Relaxed point defects in NbNiAl (Amm2)

Each is one defect in a periodic cell, named by the atoms that it adds and removes. Nearby atoms may have rearranged, and its site needn't be the most stable one. Unless it was free, the lattice is the bulk crystal's, which may come from another functional.

One Nb vacancy (Al16Nb15Ni16, net moment 8 μB), relaxed in r2SCAN:
47
Lattice="7.9881 -5.0202 0 -7.9881 -5.0202 0 0 5.0202 -8.4222" pbc="T T T"
Nb -1.329 0.035 -8.419
Nb 1.458 0.004 -8.417
Al 4.003 -1.249 -7.847
Al -3.937 0.946 -7.805
Al 4.004 1.264 -7.84
Al 1.921 -2.513 -6.993
Al -1.963 -2.419 -7.026
Al -1.885 2.5 -7.005
Al 1.979 2.569 -7.009
Ni 0.033 -6.199 -6.36
Ni -0.021 -3.786 -6.348
Ni 0.008 -1.2 -6.326
Ni 0.05 1.233 -6.327
Nb -2.428 -5.016 -5.679
Ni 4.006 -2.556 -5.731
Ni -3.981 -2.488 -5.69
Nb 2.431 0.005 -5.674
Nb 2.367 -5.006 -5.615
Nb -2.393 0.014 -5.628
Ni -0.007 -5.009 -4.284
Ni 0.013 0.011 -4.275
Nb -6.532 -2.512 -4.222
Nb -1.411 -2.521 -4.218
Nb 1.438 -2.52 -4.207
Nb 6.595 -2.511 -4.204
Al 4.004 -1.299 -3.683
Al -3.986 -3.733 -3.632
Al 3.998 -3.736 -3.632
Al -3.99 -1.291 -3.62
Al -1.895 -5.023 -2.769
Al 1.898 -5.028 -2.78
Al -1.888 -0.005 -2.778
Al 1.898 -0.002 -2.802
Ni 0.012 -8.742 -2.088
Ni 0.008 -6.324 -2.122
Ni 0.012 -3.711 -2.117
Ni 0.012 -1.295 -2.103
Nb -2.436 -7.528 -1.465
Ni -4.023 -5.122 -1.499
Ni 3.996 -5.007 -1.482
Nb 2.432 -2.501 -1.483
Nb 2.426 -7.552 -1.446
Nb -2.448 -2.523 -1.435
Ni 0.001 -7.513 -0.057
Ni 0.056 -2.496 -0.065
Al -6.59 -5.017 -0.046
Nb 6.553 -5.001 -0.005

One Ni vacancy (Al16Nb16Ni15, net moment 10.3 μB), relaxed in r2SCAN:
47
Lattice="7.9881 -5.0202 0 -7.9881 -5.0202 0 0 5.0202 -8.4222" pbc="T T T"
Al -3.992 -1.219 -7.851
Al 3.992 -1.219 -7.851
Al -3.992 1.219 -7.851
Al 3.992 1.219 -7.851
Al -1.893 -2.512 -6.989
Al 1.893 -2.512 -6.989
Al -1.893 2.512 -6.989
Al 1.893 2.512 -6.989
Ni 0 -1.208 -6.311
Ni 0 1.208 -6.311
Ni 0 -6.218 -6.226
Ni 0 -3.823 -6.226
Nb -2.41 -5.02 -5.696
Nb 2.41 -5.02 -5.696
Ni -3.994 -2.51 -5.712
Ni 3.994 -2.51 -5.712
Nb -2.433 0 -5.653
Nb 2.433 0 -5.653
Ni 0 0 -4.254
Nb -6.56 -2.557 -4.221
Nb 6.56 -2.557 -4.221
Nb -1.428 -2.463 -4.221
Nb 1.428 -2.463 -4.221
Al -3.952 -3.73 -3.635
Al 3.952 -3.73 -3.635
Al -4.036 -1.29 -3.635
Al 4.036 -1.29 -3.635
Al -1.784 -5.02 -2.885
Al 1.784 -5.02 -2.885
Al -1.925 0 -2.77
Al 1.925 0 -2.77
Ni 0 -8.749 -2.104
Ni 0 -6.351 -2.072
Ni 0 -3.69 -2.072
Ni 0 -1.291 -2.104
Nb -2.418 -7.522 -1.457
Nb 2.418 -7.522 -1.457
Ni -3.95 -5.02 -1.506
Ni 3.95 -5.02 -1.506
Nb -2.418 -2.519 -1.457
Nb 2.418 -2.519 -1.457
Ni 0 -7.562 -0.033
Nb -6.575 -5.02 -0.004
Nb -1.412 -5.02 -0.033
Nb 1.412 -5.02 -0.033
Nb 6.575 -5.02 -0.004
Ni 0 -2.478 -0.033

One Al vacancy (Al15Nb16Ni16, net moment 11.3 μB), relaxed in r2SCAN:
47
Lattice="7.9881 -5.0202 0 -7.9881 -5.0202 0 0 5.0202 -8.4222" pbc="T T T"
Nb 1.436 -0.004 -8.413
Nb 6.552 -0.004 -8.413
Al 3.994 -1.261 -7.83
Al -3.994 -0.907 -7.802
Al 3.994 1.249 -7.843
Al 1.971 -2.6 -7.019
Al -1.915 -2.484 -7.002
Al -1.971 2.421 -7.019
Al 1.915 2.536 -7.002
Ni -0.002 -3.818 -6.326
Ni 0.039 -1.237 -6.327
Ni 7.95 -1.237 -6.327
Ni 0.002 1.202 -6.326
Nb -2.424 -5.028 -5.671
Ni -3.994 -2.467 -5.712
Ni 3.994 -2.532 -5.676
Nb 2.424 -0.008 -5.671
Nb 2.383 -5.041 -5.616
Nb -2.383 -0.021 -5.616
Ni -0.002 -5.032 -4.273
Ni 0.002 -0.012 -4.273
Nb -6.574 -2.516 -4.209
Nb -1.414 -2.516 -4.209
Nb 1.431 -2.503 -4.219
Nb 6.557 -2.503 -4.219
Al -3.994 -3.727 -3.677
Al 3.994 -3.732 -3.61
Al -3.994 -1.291 -3.619
Al 3.994 -1.289 -3.624
Al -1.895 -5.022 -2.778
Al 1.898 -5.018 -2.765
Al -1.898 0.002 -2.765
Al 1.895 -0.002 -2.778
Ni -0.005 -8.74 -2.116
Ni 0.008 -6.331 -2.11
Ni 0.005 -3.72 -2.116
Ni -0.008 -1.311 -2.11
Nb 2.427 -7.554 -1.464
Ni 3.994 -5.044 -1.477
Ni -3.994 -4.91 -1.502
Nb -2.427 -2.534 -1.464
Nb -2.442 -7.509 -1.437
Nb 2.442 -2.489 -1.437
Ni 0.024 -7.544 -0.054
Ni -0.024 -2.524 -0.054
Nb -6.643 -5.054 -0.003
Nb -1.346 -5.054 -0.003
